Relaxed surfaces of Ti5VC4 (C2/m)

Miller indices refer to the conventional cell with roughly a = 13.2 Å, b = 3.1 Å, c = 6.0 Å, beta = 104.5°. A slab's termination, or an adsorbate's site, needn't be the most stable one. Unless it was free, the lattice is the bulk crystal's, which may come from another functional.

A (100) slab (8 C, 10 Ti and 2 V atoms), relaxed in r2SCAN:
20
Lattice="3.0536 0 0 0 6.0392 0 0 0 25.3196" pbc="T T F"
C 0 5.783 7.303
Ti 1.527 1.14 7.472
Ti 1.527 4.379 7.462
C 1.527 1.227 9.493
Ti 0 2.769 9.457
C 1.527 4.288 9.476
V 0 5.78 9.53
Ti 1.527 1.174 11.554
Ti 1.527 4.348 11.578
C 0 5.799 11.622
C 1.527 4.143 13.698
Ti 0 5.594 13.742
Ti 0 2.729 13.766
C 0 2.676 15.826
V 1.527 4.163 15.79
C 0 5.654 15.844
Ti 1.527 1.134 15.863
Ti 0 2.763 17.847
Ti 0 5.563 17.858
C 1.527 4.16 18.017

A (100) slab with H added as an adsorbate (16 C, 1 H, 20 Ti and 4 V atoms), relaxed in r2SCAN with the first 20 atoms held:
41
Lattice="-6.1071 0 0 -3.0536 -6.0392 0 0 0 25.3196" pbc="T T F"
C -6.107 -0.256 6.053
C -3.054 -0.256 6.053
Ti -7.634 -4.899 6.222
Ti -4.58 -4.899 6.222
Ti -4.58 -1.66 6.212
Ti -1.527 -1.66 6.212
C -7.634 -4.813 8.243
C -4.58 -4.813 8.243
Ti -6.107 -3.27 8.207
Ti -3.054 -3.27 8.207
C -4.58 -1.751 8.226
C -1.527 -1.751 8.226
V -6.107 -0.26 8.28
V -3.054 -0.26 8.28
Ti -7.634 -4.865 10.304
Ti -4.58 -4.865 10.304
Ti -4.58 -1.691 10.328
Ti -1.527 -1.691 10.328
C -6.107 -0.24 10.372
C -3.054 -0.24 10.372
C -4.58 -1.899 12.445
C -1.527 -1.899 12.445
Ti -6.107 -3.313 12.519
Ti -3.054 -3.313 12.519
Ti -6.107 -0.446 12.493
Ti -3.054 -0.446 12.493
V -4.58 -1.884 14.53
V -1.527 -1.874 14.53
Ti -7.634 -4.905 14.572
Ti -4.58 -4.906 14.591
C -6.106 -3.362 14.576
C -3.055 -3.362 14.576
C -6.109 -0.389 14.594
C -3.051 -0.389 14.594
H -7.634 -4.895 16.637
Ti -6.093 -3.269 16.594
Ti -3.068 -3.269 16.594
Ti -6.121 -0.487 16.602
Ti -3.039 -0.487 16.602
C -4.58 -1.872 16.773
C -1.527 -1.889 16.773

A (100) slab with H added as an adsorbate (16 C, 1 H, 20 Ti and 4 V atoms), relaxed in r2SCAN with the first 20 atoms held:
41
Lattice="-6.1071 0 0 -3.0536 -6.0392 0 0 0 25.3196" pbc="T T F"
C -6.107 -0.256 6.053
C -3.054 -0.256 6.053
Ti -7.634 -4.899 6.222
Ti -4.58 -4.899 6.222
Ti -4.58 -1.66 6.212
Ti -1.527 -1.66 6.212
C -7.634 -4.813 8.243
C -4.58 -4.813 8.243
Ti -6.107 -3.27 8.207
Ti -3.054 -3.27 8.207
C -4.58 -1.751 8.226
C -1.527 -1.751 8.226
V -6.107 -0.26 8.28
V -3.054 -0.26 8.28
Ti -7.634 -4.865 10.304
Ti -4.58 -4.865 10.304
Ti -4.58 -1.691 10.328
Ti -1.527 -1.691 10.328
C -6.107 -0.24 10.372
C -3.054 -0.24 10.372
Ti -6.107 -3.305 12.522
Ti -3.054 -3.305 12.516
C -4.581 -1.896 12.453
C -1.527 -1.896 12.453
Ti -6.107 -0.448 12.488
Ti -3.054 -0.448 12.491
Ti -7.642 -4.907 14.581
Ti -4.573 -4.907 14.581
C -6.107 -3.377 14.59
C -3.054 -3.356 14.579
V -4.58 -1.874 14.553
V -1.527 -1.874 14.553
C -6.108 -0.392 14.593
C -3.054 -0.368 14.604
Ti -3.054 -3.255 16.598
Ti -6.108 -0.495 16.607
Ti -6.108 -3.343 16.655
Ti -3.054 -0.407 16.665
C -4.582 -1.879 16.772
C -1.526 -1.879 16.772
H -6.107 -4.891 17.801

A (100) slab with S added as an adsorbate (16 C, 1 S, 20 Ti and 4 V atoms), relaxed in r2SCAN with the first 20 atoms held:
41
Lattice="-6.1071 0 0 -3.0536 -6.0392 0 0 0 25.3196" pbc="T T F"
C -6.107 -0.256 6.053
C -3.054 -0.256 6.053
Ti -7.634 -4.899 6.222
Ti -4.58 -4.899 6.222
Ti -4.58 -1.66 6.212
Ti -1.527 -1.66 6.212
C -7.634 -4.813 8.243
C -4.58 -4.813 8.243
Ti -6.107 -3.27 8.207
Ti -3.054 -3.27 8.207
C -4.58 -1.751 8.226
C -1.527 -1.751 8.226
V -6.107 -0.26 8.28
V -3.054 -0.26 8.28
Ti -7.634 -4.865 10.304
Ti -4.58 -4.865 10.304
Ti -4.58 -1.691 10.328
Ti -1.527 -1.691 10.328
C -6.107 -0.24 10.372
C -3.054 -0.24 10.372
C -4.58 -1.897 12.448
C -1.527 -1.903 12.447
Ti -6.105 -3.315 12.521
Ti -3.056 -3.315 12.521
Ti -6.109 -0.445 12.492
Ti -3.052 -0.446 12.492
V -4.58 -1.867 14.528
V -1.527 -1.888 14.528
Ti -7.634 -4.907 14.614
Ti -4.58 -4.905 14.587
C -6.104 -3.365 14.584
C -3.057 -3.365 14.584
C -6.11 -0.385 14.598
C -3.051 -0.385 14.598
Ti -6.108 -3.255 16.61
Ti -3.052 -3.256 16.61
Ti -6.105 -0.498 16.617
Ti -3.056 -0.499 16.617
C -4.58 -1.86 16.745
C -1.527 -1.9 16.745
S -4.582 -4.896 17.474

A (11-2) slab (20 C, 25 Ti and 5 V atoms), relaxed in r2SCAN:
50
Lattice="6.7279 0 0 2.8536 8.101 0 0 0 23.4543" pbc="T T F"
C 6.872 6.827 7.336
C 6.696 0.046 7.376
C 8.153 4.117 7.355
Ti 6.217 4.9 7.41
C 4.119 5.438 7.397
Ti 4.767 0.609 7.469
Ti 3.368 3.577 7.476
Ti 4.764 7.381 7.517
Ti 7.429 2.093 7.595
V 8.852 6.123 7.638
C 4.677 0.778 9.532
Ti 6.86 6.879 9.508
V 6.688 0.05 9.637
Ti 2.631 1.339 9.647
C 7.384 2.098 9.593
Ti 5.413 2.711 9.598
Ti 8.126 4.134 9.631
Ti 4.113 5.507 9.559
C 8.849 6.144 9.59
C 4.827 7.459 9.605
Ti 4.714 0.842 11.634
C 6.688 0.107 11.709
V 7.38 2.123 11.727
C 5.359 2.84 11.685
C 8.072 4.14 11.745
Ti 8.807 6.174 11.727
Ti 4.777 7.578 11.681
C 2.673 1.406 11.769
Ti 3.318 3.405 11.82
Ti 6.109 4.769 11.773
Ti 6.634 0.113 13.824
Ti 5.401 2.907 13.807
V 8.072 4.196 13.817
C 6.058 4.889 13.849
Ti 2.619 1.535 13.856
C 7.375 2.149 13.862
C 3.355 3.468 13.922
Ti 4.025 5.468 13.946
C 8.765 6.203 13.865
Ti 6.772 6.841 13.895
V 8.762 6.225 15.816
Ti 7.331 2.154 15.859
Ti 6.122 4.966 15.938
Ti 4.664 0.67 15.978
Ti 3.265 3.637 15.985
Ti 4.668 7.447 16.044
C 6.606 0.129 16.099
C 8.063 4.201 16.078
C 4.014 5.521 16.118
C 6.767 6.91 16.057

A (001) slab (24 C, 30 Ti and 6 V atoms), relaxed in r2SCAN:
60
Lattice="6.1071 0 0 1.5268 6.5523 0 0 0 32.2444" pbc="T T F"
Ti 0.003 0.006 7.591
Ti 1.463 2.385 8.394
Ti 4.619 2.356 8.399
C 1.516 0.392 8.776
C 4.583 0.386 8.787
Ti 3.032 4.946 9.408
Ti 6.11 4.948 9.421
C 3.043 2.801 9.648
C 6.096 2.814 9.723
V 3.042 0.738 10.232
V 6.097 0.775 10.386
C 1.517 5.243 10.827
C 4.57 5.242 10.78
Ti 1.53 3.124 11.124
Ti 4.556 3.133 11.124
C 1.514 1.109 11.732
C 4.579 1.111 11.733
Ti 3.059 5.645 12.156
Ti 6.082 5.639 12.16
Ti 3.05 1.506 13.185
Ti 6.102 1.516 13.219
Ti 1.527 3.912 14.238
Ti 4.58 3.912 14.235
C 1.526 1.904 14.667
C 4.578 1.904 14.666
Ti 3.053 6.433 15.254
Ti 6.108 6.435 15.256
C 3.054 4.326 15.578
C 6.107 4.327 15.579
V 3.053 2.258 16.116
V 6.108 2.263 16.128
C 3.054 0.194 16.665
C 6.107 0.195 16.666
Ti 1.527 4.64 16.991
Ti 4.579 4.639 16.989
C 1.527 2.617 17.578
C 4.583 2.617 17.578
Ti 1.526 0.609 18.006
Ti 4.581 0.609 18.01
Ti 3.058 3.005 19.025
Ti 6.111 3.015 19.06
Ti 1.521 5.429 20.088
Ti 4.606 5.434 20.085
C 1.54 3.412 20.512
C 4.582 3.41 20.512
Ti 1.524 1.397 21.12
Ti 4.605 1.388 21.12
C 3.063 5.83 21.418
C 6.118 5.831 21.464
V 3.063 3.746 21.858
V 6.118 3.783 22.012
C 3.064 1.707 22.521
C 6.118 1.72 22.596
Ti 1.548 6.128 22.836
Ti 4.578 6.125 22.823
C 1.538 4.129 23.469
C 4.578 4.135 23.457
Ti 4.542 2.165 23.845
Ti 1.591 2.136 23.85
Ti 3.05 4.516 24.653
